Relaxed point defects in Ti5AlSb3 (Cmcm)

Each is one defect in a periodic cell, named by the atoms that it adds and removes. Nearby atoms may have rearranged, and its site needn't be the most stable one. Unless it was free, the lattice is the bulk crystal's, which may come from another functional.

One interstitial O atom (Al6OSb18Ti30), relaxed in r2SCAN with the lattice free:
55
Lattice="-0.0202 8.1632 -5.6377 7.3011 4.0667 -11.2709 -7.3246 4.1008 -11.2738" pbc="T T T"
Al -0.028 11.413 -23.979
Ti -0.017 14.009 -23.955
Ti -2.38 12.282 -22.569
Ti 2.3 12.277 -22.569
Ti -0.056 10.541 -21.162
Al -0.047 13.151 -21.172
Ti -2.37 12.275 -19.759
Ti 2.258 12.296 -19.771
Sb -0.027 8.183 -19.747
Ti -2.061 9.372 -18.334
Ti 2.001 9.371 -18.334
Sb -4.43 10.713 -18.334
Sb 4.301 10.823 -18.344
Al -0.044 11.401 -18.333
Sb -0.028 8.193 -16.922
Sb 7.25 12.213 -16.93
Ti 4.854 8.239 -16.849
Sb -4.464 5.692 -15.51
Sb 4.424 5.696 -15.509
Ti -2.061 7.008 -15.505
Ti 1.997 6.99 -15.499
Sb -2.894 9.78 -15.508
Sb 2.8 9.777 -15.495
Ti -0.023 10.551 -15.535
Ti 5.222 11.049 -15.514
Ti -5.312 11.081 -15.523
Ti -4.969 8.192 -14.081
Sb -0.031 8.228 -14.101
Ti 4.933 8.19 -14.061
Ti -5.341 5.306 -12.715
Ti 5.285 5.32 -12.711
Ti -0.023 5.848 -12.75
Sb -2.909 6.58 -12.701
Sb 2.847 6.583 -12.695
Ti -2.137 9.253 -12.679
Ti 2.088 9.277 -12.681
Sb -4.464 10.719 -12.696
Sb 4.424 10.699 -12.691
Ti -2.371 4.126 -11.304
Ti 2.3 4.126 -11.286
Sb -0.025 8.158 -11.281
Al -0.01 4.999 -9.969
Sb -4.532 5.706 -9.906
Sb 4.433 5.666 -9.886
Ti -2.13 7.016 -9.898
Ti 2.047 7.012 -9.877
Ti 2.319 4.116 -8.472
Ti -2.467 4.174 -8.537
Sb -0.057 8.067 -8.458
O -1.16 4.365 -7.061
Al 0.096 3.047 -7.043
Ti 0.163 5.744 -6.99
Ti 2.329 4.102 -5.629
Ti 0.027 2.312 -4.201
Al 0.011 4.936 -4.132
